Relaxed surfaces of NiPt (Fd-3m)

Miller indices refer to the conventional cell with roughly a = 7.5 Å. A slab's termination, or an adsorbate's site, needn't be the most stable one. Unless it was free, the lattice is the bulk crystal's, which may come from another functional.

A (111) slab (8 Ni and 8 Pt atoms, net moment 8.4 μB), relaxed in RPBE with the first 8 atoms held:
16
Lattice="5.3971 0 0 -2.6986 4.6741 0 0 0 20.8301" pbc="T T F"
Pt 1.349 0.766 5.865
Pt -0.012 3.123 5.865
Pt 2.71 3.123 5.865
Ni 4.048 0.779 5.972
Ni 0 0 8.063
Ni 2.699 0 8.063
Ni -1.349 2.337 8.063
Pt 1.349 2.337 8.063
Ni -1.349 3.895 10.198
Pt -0.003 1.556 10.258
Pt 2.701 1.556 10.258
Pt 1.349 3.898 10.258
Ni 1.349 0.709 12.373
Ni -0.06 3.151 12.373
Ni 2.759 3.151 12.373
Pt 4.048 0.779 12.523

A (111) slab (8 Ni and 8 Pt atoms, net moment 8.4 μB), relaxed in RPBE with the first 8 atoms held:
16
Lattice="5.3971 0 0 -2.6986 4.6741 0 0 0 20.8301" pbc="T T F"
Pt 4.048 0.779 5.798
Ni 1.349 0.718 5.934
Ni -0.053 3.147 5.934
Ni 2.751 3.147 5.934
Pt 0 1.558 8.063
Pt 2.699 1.558 8.063
Ni -1.349 3.895 8.063
Pt 1.349 3.895 8.063
Ni -1.349 2.343 10.242
Ni -2.693 4.671 10.242
Ni -0.005 4.671 10.242
Pt 1.349 2.337 10.261
Ni 4.048 0.779 12.342
Pt 1.349 0.764 12.451
Pt -0.013 3.123 12.451
Pt 2.711 3.123 12.451

A (111) slab with H added as an adsorbate (1 H, 8 Ni and 8 Pt atoms, net moment 8 μB), relaxed in RPBE with the first 8 atoms held:
17
Lattice="5.3971 0 0 -2.6986 4.6741 0 0 0 20.8301" pbc="T T F"
Pt 1.349 0.766 5.865
Pt -0.012 3.123 5.865
Pt 2.71 3.123 5.865
Ni 4.048 0.779 5.972
Ni 0 0 8.063
Ni 2.699 0 8.063
Ni -1.349 2.337 8.063
Pt 1.349 2.337 8.063
Pt -0.005 1.549 10.245
Pt 2.703 1.549 10.245
Ni -1.349 3.889 10.191
Pt 1.349 3.888 10.283
Ni 1.349 0.719 12.35
Ni -0.045 3.161 12.389
Ni 2.744 3.161 12.389
Pt 4.048 0.768 12.537
H -1.349 2.363 13.326

A (111) slab with H added as an adsorbate (1 H, 8 Ni and 8 Pt atoms, net moment 8.4 μB), relaxed in RPBE with the first 8 atoms held:
17
Lattice="5.3971 0 0 -2.6986 4.6741 0 0 0 20.8301" pbc="T T F"
Pt 1.349 0.766 5.865
Pt -0.012 3.123 5.865
Pt 2.71 3.123 5.865
Ni 4.048 0.779 5.972
Ni 0 0 8.063
Ni 2.699 0 8.063
Ni -1.349 2.337 8.063
Pt 1.349 2.337 8.063
Ni -1.349 3.896 10.196
Pt -0.008 1.555 10.268
Pt 2.707 1.554 10.269
Pt 1.349 3.905 10.268
Ni 1.349 0.729 12.362
Ni -0.044 3.143 12.362
Ni 2.743 3.143 12.362
Pt 4.049 0.781 12.606
H 4.051 0.778 14.179

A (111) slab with H added as an adsorbate (1 H, 8 Ni and 8 Pt atoms, net moment 7.7 μB), relaxed in RPBE with the first 8 atoms held:
17
Lattice="5.3971 0 0 -2.6986 4.6741 0 0 0 20.8301" pbc="T T F"
Pt 1.349 0.766 5.865
Pt -0.012 3.123 5.865
Pt 2.71 3.123 5.865
Ni 4.048 0.779 5.972
Ni 0 0 8.063
Ni 2.699 0 8.063
Ni -1.349 2.337 8.063
Pt 1.349 2.337 8.063
Ni -1.349 3.895 10.171
Pt -0.002 1.556 10.254
Pt 2.702 1.556 10.254
Pt 1.35 3.898 10.254
Ni 1.349 0.72 12.386
Ni -0.051 3.146 12.386
Ni 2.75 3.146 12.386
Pt 4.048 0.779 12.498
H -1.349 3.895 13.227

A (111) slab with OH added as an adsorbate (1 H, 8 Ni, 1 O and 8 Pt atoms, net moment 9 μB), relaxed in RPBE with the first 8 atoms held:
18
Lattice="5.3971 0 0 -2.6986 4.6741 0 0 0 20.8301" pbc="T T F"
Pt 1.349 0.766 5.865
Pt -0.012 3.123 5.865
Pt 2.71 3.123 5.865
Ni 4.048 0.779 5.972
Ni 0 0 8.063
Ni 2.699 0 8.063
Ni -1.349 2.337 8.063
Pt 1.349 2.337 8.063
Pt 0.001 1.558 10.25
Pt 2.698 1.558 10.25
Pt 1.35 3.894 10.25
Ni -1.349 3.895 10.283
Ni 1.35 0.645 12.456
Pt 4.048 0.779 12.466
Ni -0.115 3.183 12.456
Ni 2.817 3.183 12.455
O 1.351 2.337 13.556
H 1.352 2.338 14.526
